Relaxed structures: amorphous Al61Si34Ti5 oxide

A learned potential made each cell by melting and quenching, and DFT then relaxed it at 0 K.

A cell of the glass, with its volume free (Al22O61Si12Ti2), relaxed in r2SCAN+rVV10:
97
Lattice="10.4624 0 0 0 10.4624 0 0 0 10.4624" pbc="T T T"
O 10.217 1.059 0.045
O 9.731 4.173 0.124
O 0.647 6.406 0.097
Si 0.44 5.015 0.812
O 7.588 1.664 0.907
O 1.308 9.916 0.924
O 1.823 4.12 1.088
Si 2.713 8.715 1.129
O 6.669 7.226 1.25
Al 5.366 8.637 1.203
O 3.85 9.906 1.223
Al 6.459 5.368 1.511
O 9.216 8.219 1.454
Al 0.588 1.073 1.635
O 2.375 1.786 1.763
O 3.995 7.679 1.939
Si 6.715 2.06 2.147
Si 8.07 7.32 2.066
O 8.257 5.657 2.23
O 1.622 8.05 2.189
O 6.506 3.684 2.256
Al 3.75 0.746 2.358
O 5.216 1.598 2.382
Al 0.033 8.998 2.358
O 0.339 5.392 2.518
O 0.121 2.574 2.551
O 6.148 9.461 2.553
Al 1.861 3.254 2.743
O 10.092 0.179 2.86
O 5.384 5.686 2.933
Al 1.234 6.773 3.271
O 3.505 3.74 3.425
O 7.563 1.529 3.549
Al 9.337 4.96 3.492
Al 4.291 6.914 3.509
Al 5.25 4.053 3.627
O 7.721 7.655 3.631
Al 9.468 1.797 3.769
O 10.423 7.863 3.822
O 3.223 0.11 3.883
Si 6.599 8.799 3.917
O 2.674 6.28 4.137
O 8.932 3.553 4.43
O 1.417 3.574 4.523
O 5.281 8.021 4.661
O 6.076 3.184 4.861
O 7.341 9.761 4.947
Si 6.641 1.713 5.044
Al 2.917 4.617 4.953
O 9.778 5.757 5.101
O 5.327 0.791 5.306
O 10.366 1.373 5.288
O 4.63 5.073 5.306
Si 3.754 0.346 5.391
Al 9.922 7.507 5.439
O 2.83 1.557 6.006
Ti 1.249 2.425 5.971
Al 8.978 4.431 6.094
O 7.724 1.668 6.212
O 0.6 8.577 6.25
O 3.691 9.495 6.342
O 7.228 5.342 6.357
O 8.509 7.716 6.465
Al 4.96 8.351 6.53
Al 7.795 9.341 6.524
O 2.409 4.262 6.647
Si 5.59 5.274 6.611
O 10.113 3.209 6.888
Al 9.26 1.563 7.041
O 9.16 10.192 7.125
O 5.145 6.742 7.155
Si 0.243 9.649 7.352
O 6.327 9.152 7.461
O 0.762 0.699 7.735
Al 8.016 6.46 7.651
O 5.446 4.186 7.824
O 9.143 5.147 7.877
O 1.565 6.372 7.984
Si 2.136 4.892 8.113
O 8.821 2.228 8.692
Al 9.811 3.754 8.835
O 1.229 3.746 8.906
O 0.532 8.993 8.855
O 7.581 7.442 8.97
Si 6.841 8.877 9.106
O 3.385 4.852 9.189
Si 4.94 4.282 9.366
Al 1.343 7.425 9.352
O 7.857 10.076 9.434
Al 1.031 0.151 9.633
O 2.389 1.272 9.628
Al 8.498 1.11 10.033
O 5.536 8.901 9.979
O 4.488 2.858 10.057
O 2.716 8.116 10.107
Ti 2.679 2.849 10.23
O 5.902 5.059 10.346

A cell of the glass, with its volume free (Al22O63Si13Ti2), relaxed in r2SCAN+rVV10:
100
Lattice="10.565 0 0 0 10.565 0 0 0 10.565" pbc="T T T"
O 0.214 9.575 0.03
O 2.829 4.524 0.268
Al 3.772 6.023 0.49
O 5.469 5.901 0.622
O 4.431 2.467 0.713
Al 1.587 10.563 0.706
Al 9.447 10.551 0.843
O 0.292 7.102 0.924
O 0.215 1.167 1.051
O 5.548 0.048 1.188
Si 3.364 3.374 1.44
Al 6.163 8.893 1.543
O 7.656 4.716 1.631
Si 6.714 5.995 1.634
O 2.904 6.912 1.701
O 7.253 7.508 1.697
O 2.534 9.797 1.887
O 2.058 2.75 2.042
O 7.466 1.797 2.189
Al 1.242 6.705 2.298
O 9.353 9.726 2.335
Si 6.287 0.77 2.524
Al 0.506 2.148 2.47
O 4.199 4.234 2.541
Al 3.216 8.436 2.593
Al 7.951 3.403 2.726
O 4.939 8.35 2.817
O 6.91 9.892 2.972
O 9.775 3.287 3.071
O 0.856 5.292 3.122
O 5.956 5.957 3.223
O 5.128 1.28 3.515
Si 5.249 4.53 3.723
O 0.692 1.074 3.776
O 1.97 7.828 3.757
Al 8.483 9.392 3.771
O 6.587 3.6 3.938
Si 10.292 4.607 4.016
O 8.9 5.41 4.132
Al 5.984 7.562 4.078
O 7.681 7.89 4.438
O 10.154 7.93 4.625
Si 4.61 1.009 5.047
O 3.016 1.204 5.042
O 4.515 4.733 5.105
Al 8.882 6.813 5.148
Si 1.096 8.267 5.062
Si 1.434 0.873 5.152
O 8.438 10.34 5.269
O 0.322 4.433 5.516
O 1.317 9.811 5.538
O 5.091 10.124 5.504
O 8.614 2.737 5.559
O 5.461 7.454 5.715
O 5.394 2.106 5.975
Ti 7.005 3.266 5.976
O 0.689 1.66 6.328
O 6.922 5.078 6.452
O 1.39 7.647 6.565
Al 5.521 8.939 6.653
Al 9.72 2.212 6.825
Ti 4.911 5.48 6.769
Si 8.541 10.069 6.828
O 9.17 6.258 6.871
Al 10.523 5.035 7.099
O 3.532 6.456 7.132
O 9.699 9.086 7.263
Al 0.809 9.101 7.568
O 7.187 9.364 7.578
O 8.763 0.914 7.672
O 7.007 2.695 7.727
O 3.673 1.441 7.813
Al 5.159 2.349 7.834
O 4.725 4.08 7.859
Al 7.66 5.871 7.867
O 9.795 3.614 7.951
Al 2.202 6.803 8.123
O 4.547 8.878 8.08
O 1.473 10.508 8.206
O 1.303 5.275 8.282
O 6.132 6.748 8.289
Si 2.389 1.146 8.677
O 1.012 7.868 8.968
Al 7.594 1.472 9.073
O 1.641 2.48 9.131
Si 5.05 7.725 9.068
O 5.814 1.23 9.218
O 8.204 5.124 9.291
Al 7.637 8.982 9.39
Si 9.193 3.9 9.578
O 3.649 7.015 9.598
Al 1.458 4.086 9.658
O 8.957 7.901 9.7
O 8.513 2.546 10.063
O 2.95 0.49 10.164
Si 10.486 7.998 10.229
O 6.028 8.532 10.189
O 8.115 10.505 10.155
O 10.495 4.262 10.443
Al 4.662 0.958 10.509

A cell of the glass, with its volume free (Al22O61Si12Ti2), relaxed in r2SCAN+rVV10:
97
Lattice="10.5291 0 0 0 10.5291 0 0 0 10.5291" pbc="T T T"
O 6.801 1.646 0.228
O 10.158 7.365 0.178
Al 10.066 5.573 0.263
O 1.909 9.219 0.418
O 1.177 2.838 0.48
O 7.496 6.832 0.499
Al 6.959 8.449 0.624
O 9.231 1.757 0.676
O 6.318 4.503 0.827
O 3.262 4.849 0.876
Si 3.303 6.536 0.953
Si 0.195 1.905 1.274
Si 7.85 1.372 1.402
Al 0.845 8.242 1.437
O 4.574 2.726 1.62
O 2.013 6.988 1.742
O 7.541 10.246 1.653
Al 4.831 4.536 1.788
O 4.71 6.508 1.78
O 0.669 0.531 1.9
O 10.185 5.094 1.869
O 4.992 0.296 2.17
O 6.175 8.404 2.334
Si 6.254 9.969 2.68
Si 4.243 1.623 2.784
O 7.593 2.042 2.83
O 0.05 2.702 2.784
O 10.298 8.393 2.763
O 2.783 1.291 3.165
Si 10.297 4.299 3.228
Al 5.475 6.872 3.337
Al 1.085 1.225 3.5
O 4.668 4.895 3.567
O 7 6.173 3.788
O 8.885 4.316 4.036
O 6.511 0.014 4.136
O 5.026 2.195 4.176
Al 9.781 8.94 4.278
O 10.419 0.077 4.425
Al 6.844 1.896 4.404
O 0.758 4.689 4.401
Si 7.694 5.115 4.729
O 4.819 7.769 4.676
Al 4.989 3.858 4.882
O 8.111 8.764 4.982
O 1.264 2.136 5.068
O 6.755 3.761 5.05
Al 0.547 3.672 5.833
Al 6.896 9.918 5.768
Al 0.239 1.008 5.851
O 10.236 8.034 5.864
O 2.637 8.776 5.908
O 7.31 1.198 6.011
Si 4.226 8.401 6.012
O 8.051 5.908 6.172
O 5.002 9.906 6.253
O 9.803 2.324 6.495
Al 8.481 7.732 6.486
O 2.113 4.127 6.571
O 4.693 3.996 6.693
Ti 1.158 8.44 6.943
O 0.686 10.448 7.053
O 3.387 1.756 7.277
Al 8.267 2.002 7.264
O 10.31 4.707 7.278
O 7.402 9.05 7.283
Si 3.277 3.337 7.397
O 4.576 7.63 7.383
Al 4.282 0.317 7.628
O 1.606 6.901 7.647
O 7.623 3.584 7.693
Al 8.677 5.143 7.884
Al 5.968 4.125 8.035
Al 1.34 5.213 8.006
O 8.891 6.988 8.225
O 8.608 0.685 8.42
Al 10.309 0.13 8.549
O 5.729 0.636 8.599
O 10.466 8.899 8.643
O 3.255 9.692 8.671
O 2.752 4.049 8.768
Al 7.103 9.972 8.801
O 6.464 5.569 8.855
Al 4.374 8.191 9.021
O 5.027 3.151 9.117
Si 9.391 8.003 9.425
O 1.034 0.719 9.547
O 8.682 4.923 9.849
O 0.899 5.224 9.772
O 5.832 8.888 9.827
O 3.578 7.064 10.01
O 8.271 9.077 9.956
Si 2.339 10.405 9.991
Ti 5.097 1.813 10.25
O 3.493 0.954 10.4
Al 2.094 4.079 10.383
Si 7.138 5.432 10.354

A cell of the glass, with its volume free (Al24O64Si13Ti), relaxed in r2SCAN+rVV10:
102
Lattice="10.6282 0 0 0 10.6282 0 0 0 10.6282" pbc="T T T"
O 4.33 3.279 0.052
Si 9.565 9.88 0.14
O 2.627 10.517 0.074
O 0.223 6.407 0.209
Si 6.887 0.685 0.353
Si 4.081 4.826 0.648
O 6.76 7.043 0.718
O 2.319 8.147 0.693
O 8.935 3.694 0.827
O 2.54 5.153 0.86
O 8.291 10.605 0.974
Al 1.591 6.523 1.239
O 0.051 9.83 1.243
Al 1.747 9.704 1.351
O 6.21 1.284 1.65
O 3.308 1.787 1.853
O 4.833 4.876 2.057
O 0.718 1.618 2.232
Si 8.735 4.506 2.18
O 9.016 6.104 2.169
Al 7.58 7.183 2.162
Al 4.892 1.592 2.644
O 8.8 8.483 2.555
Al 8.189 10.12 2.818
Si 2.123 1.326 2.928
O 7.349 4.299 2.914
O 1.018 6.734 2.895
O 2.299 10.269 2.915
Al 10.095 2.062 3.298
O 9.786 3.808 3.255
Al 10.009 7.412 3.344
Al 5.74 4.422 3.424
O 6.668 9.623 3.409
O 8.727 0.994 3.577
O 6.703 6.993 3.653
O 4.486 0.402 3.903
O 5.394 2.703 3.923
O 4.518 8.334 4.25
Al 3.438 9.65 4.231
Si 6.12 8.363 4.275
O 0.092 8.726 4.343
O 2.233 1.993 4.358
O 2.948 5.926 4.523
Al 1.193 6.09 4.674
O 9.873 6.213 4.66
Al 9.609 4.513 4.96
Al 5.349 1.32 5.114
O 10.304 2.116 5.086
O 5.489 5.028 5.128
Al 8.513 1.71 5.368
O 0.737 4.449 5.395
O 6.949 0.818 5.535
O 2.367 9.561 5.541
Al 1.291 2.792 5.593
O 8.167 3.527 5.58
Si 3.92 5.397 5.637
Si 0.934 8.867 5.703
O 6.69 8.588 5.835
O 3.36 3.843 5.921
O 1.25 7.23 6.196
Al 6.821 4.496 6.32
O 4.265 1.47 6.443
O 7.672 5.885 6.77
O 0.117 9.687 6.81
Al 7.36 10.163 6.801
O 8.793 0.917 6.994
Si 4.212 2.949 6.985
O 4.029 6.141 7.046
Al 7.255 7.495 7.188
O 1.097 2.367 7.367
O 5.753 3.421 7.372
O 8.344 8.864 7.625
O 5.976 10.341 7.804
Al 1.312 6.52 7.866
Ti 10.034 1.516 8.15
Al 10.067 9.002 8.247
O 3.417 3.277 8.331
O 1.301 4.837 8.314
O 10.334 7.143 8.349
O 6.091 7.184 8.519
Si 1.796 3.348 8.575
Al 4.31 6.899 8.61
O 9.372 3.012 8.728
O 2.559 7.278 8.894
O 4.008 9.088 9.091
Si 5.126 10.31 9.122
O 1.004 9.233 9.192
O 9.671 0.125 9.378
O 4.517 1.207 9.425
Al 5.64 2.86 9.482
O 6.666 4.313 9.67
O 8.507 5.82 9.675
Si 2.454 8.824 9.71
Al 8.395 3.979 9.85
O 7.084 1.839 9.88
O 1.646 2.459 9.908
Al 6.553 6.126 9.933
Si 9.725 6.857 9.86
O 4.653 5.86 10.086
O 9.187 8.417 10.14
O 6.09 10.029 10.409
Al 3.12 1.676 10.567

A cell of the glass, with its volume free (Al22O63Si13Ti2), relaxed in r2SCAN+rVV10:
100
Lattice="10.6326 0 0 0 10.6326 0 0 0 10.6326" pbc="T T T"
O 5.699 0.891 0.093
O 1.74 3.093 0.342
O 0.334 0.076 0.67
Al 8.007 3.351 0.713
O 4.262 4.289 0.709
O 0.219 5.2 0.728
O 6.38 9.069 0.794
O 9.757 2.745 0.861
Si 0.444 3.625 1.106
Al 1.63 6.298 1.145
Al 9.391 6.412 1.14
O 8.205 5.007 1.389
O 8.579 0.408 1.512
Ti 6.718 0.643 1.502
O 7.126 2.509 2.002
O 0.344 7.211 1.979
O 8.006 7.293 2.104
Si 6.695 8.263 2.203
Al 10.162 10.602 2.236
Al 4.045 4.611 2.374
O 2.997 6.061 2.421
O 0.687 3.726 2.729
Al 7.062 5.692 2.676
O 5.659 7.068 2.704
O 5.389 1.111 2.805
O 4.109 9.114 2.767
O 5.727 4.52 2.931
O 0.303 1.151 3.212
Al 3.79 7.502 3.216
O 6.906 9.512 3.193
Al 5.888 2.772 3.276
O 10.019 9.237 3.261
O 3.737 3.178 3.402
Si 0.3 7.96 3.454
Al 4.461 10.522 3.629
Si 0.209 2.597 3.788
O 1.841 8.274 3.888
O 3.059 0.725 4.224
O 7.866 5.539 4.204
O 10.204 6.854 4.399
Si 3.019 2.265 4.538
O 9.415 2.864 4.492
O 1.46 2.722 4.923
O 6.371 2.502 5.047
Si 8.746 6.569 5.022
O 3.748 7.3 5.035
Al 7.137 9.569 4.984
O 5.467 10.41 5.111
O 8.224 0.307 5.233
O 7.92 7.975 5.348
Ti 8.208 2.008 5.526
Al 2.443 8.616 5.568
O 2.312 5.22 5.849
O 3.629 2.696 6.005
O 4.881 5.153 6.158
Si 3.563 6.133 6.173
O 0.951 8.463 6.392
Al 5.288 2.41 6.49
Al 1.724 3.736 6.464
O 3.535 9.576 6.539
O 8.845 6.116 6.575
O 10.62 3.944 6.704
Si 5.057 10.026 6.704
O 6.419 9.108 6.79
Al 7.589 7.736 7.217
O 8.648 2.197 7.306
O 5.19 0.903 7.477
O 6.307 3.545 7.522
Si 5.708 5.113 7.537
Al 9.961 5.302 7.615
O 3.479 6.933 7.563
O 6.655 6.322 7.705
Si 0.377 8.049 7.823
O 9.29 8.335 7.877
Al 10.366 2.743 8.071
O 1.694 3.011 8.074
O 0.473 6.474 8.116
Al 7.749 3.116 8.671
O 9.259 4.129 8.795
O 4.621 5.008 8.828
O 0.914 9.033 8.97
O 7.234 8.298 9.099
O 4.952 9.625 9.073
O 0.08 1.372 9.155
Al 3.683 6.625 9.268
Al 4.565 0.699 9.366
O 4.235 2.582 9.383
Al 2.4 2.406 9.541
Si 8.817 8.626 9.479
O 2.728 0.652 9.58
O 8.907 10.147 9.74
Al 1.094 10.559 9.727
Si 5.837 8.58 9.92
O 8.062 2.037 10.005
Si 5.011 3.885 10.028
O 6.629 3.916 10.051
O 5.048 7.235 10.139
O 2.387 6.601 10.325
O 9.345 7.439 10.382
Al 9.437 0.998 10.524

A cell of the glass, with its volume free (Al22O61Si12Ti2), relaxed in r2SCAN+rVV10:
97
Lattice="10.4141 0 0 0 10.4141 0 0 0 10.4141" pbc="T T T"
Al 0.996 4.431 0.223
O 2.823 1.739 0.335
O 6.796 0.849 0.479
O 7.666 3.263 0.492
O 9.834 0.335 0.574
Si 6.293 2.43 0.583
O 6.754 8.394 0.743
O 9.339 8.075 0.782
O 1.127 6.04 0.896
Si 8.194 4.721 0.981
O 1.565 8.67 1.091
O 6.983 5.717 1.17
Al 5.527 9.779 1.229
O 0.756 3.336 1.655
Al 2.02 2.045 1.877
O 5.587 2.912 1.945
Si 1.564 7.243 1.862
O 4.638 0.55 2.159
Si 9.916 0.609 2.201
Al 6.423 7.098 2.172
O 9.045 4.637 2.437
O 5.262 8.518 2.459
O 1.07 0.761 2.553
O 9.188 2.003 2.61
O 2.836 6.917 2.748
Al 9.204 8.224 2.847
O 8.98 9.906 2.814
Si 4.771 1.911 2.948
Si 9.998 3.326 3.043
O 3.251 2.59 3.082
O 0.418 7.495 3.12
O 7.969 7.009 3.155
O 5.378 6.344 3.466
Al 4.156 7.678 3.514
Al 8.454 5.474 4.016
O 0.884 3.448 4.085
O 5.58 1.781 4.335
O 9.013 3.62 4.599
Al 2.633 3.405 4.653
O 9.339 8.461 4.841
Al 5.433 5.442 4.909
Al 0.301 7.387 4.935
O 4.04 4.424 5.019
O 9.926 5.829 5.006
O 7.103 4.982 5.074
O 3.792 8.235 5.079
Al 0.141 4.25 5.608
O 2.899 2.033 5.671
O 7.548 10.343 5.754
Ti 6.134 1.057 5.913
O 1.83 4.514 6.036
Si 8.494 9.052 6.132
Al 7.885 3.776 6.198
O 1.203 7.623 6.446
Al 3.632 9.236 6.42
O 2.058 10.141 6.509
O 4.869 0.069 6.568
O 5.053 6.066 6.551
O 7.523 7.786 6.609
Al 3.424 4.99 6.697
Si 2.244 1.315 6.892
O 6.559 2.72 6.854
O 9.53 3.531 6.967
O 9.666 9.518 7.109
O 0.717 1.697 7.216
Al 0.874 9.317 7.639
O 7.491 4.854 7.741
Ti 6.416 6.78 7.717
O 10.339 5.729 7.791
O 4.036 3.785 7.855
Si 1.153 6.733 7.852
O 2.63 6.034 8.065
O 3.255 8.743 8.096
Si 10.179 2.578 8.186
Al 5.835 3.885 8.215
O 3.1 1.4 8.321
O 5.678 8.186 8.544
Al 8.887 5.53 8.687
O 8.899 1.849 8.81
O 0.692 7.904 8.881
O 5.454 5.481 9.022
O 7.949 6.94 9.148
O 0.72 3.368 9.209
O 1.194 10.193 9.231
Si 4.266 8.397 9.302
O 8.255 9.513 9.305
Al 3.469 2.871 9.378
Al 3.752 5.668 9.525
Al 2.782 0.298 9.73
O 5.378 2.77 9.668
Al 8.416 0.676 9.967
Si 8.038 8.2 10.178
O 4.293 9.784 10.211
O 2.88 4.327 10.251
O 9.363 4.963 10.285
O 3.828 7.218 10.274
Al 0.315 9.059 10.369
